Relaxed point defects in HfNi2Si2 (I4/mmm)

Each is one defect in a periodic cell, named by the atoms that it adds and removes. Nearby atoms may have rearranged, and its site needn't be the most stable one. Unless it was free, the lattice is the bulk crystal's, which may come from another functional.

One interstitial H atom (HHf2Ni4Si4), relaxed in r2SCAN with the lattice free:
11
Lattice="3.7663 3.7509 0 -1.8824 1.8748 -4.8035 -7.5298 7.4991 -9.6071" pbc="T T T"
Ni -5.641 11.178 -11.967
Si -5.635 9.295 -10.714
Hf -3.729 11.181 -9.58
Si -5.649 5.626 -8.387
Ni -3.759 5.553 -7.189
Ni -1.876 7.429 -7.146
Si 0 7.437 -5.91
Hf -1.905 5.551 -4.777
H 0.006 5.554 -3.933
Si 0.012 3.606 -3.583
Ni 0.006 1.804 -2.29
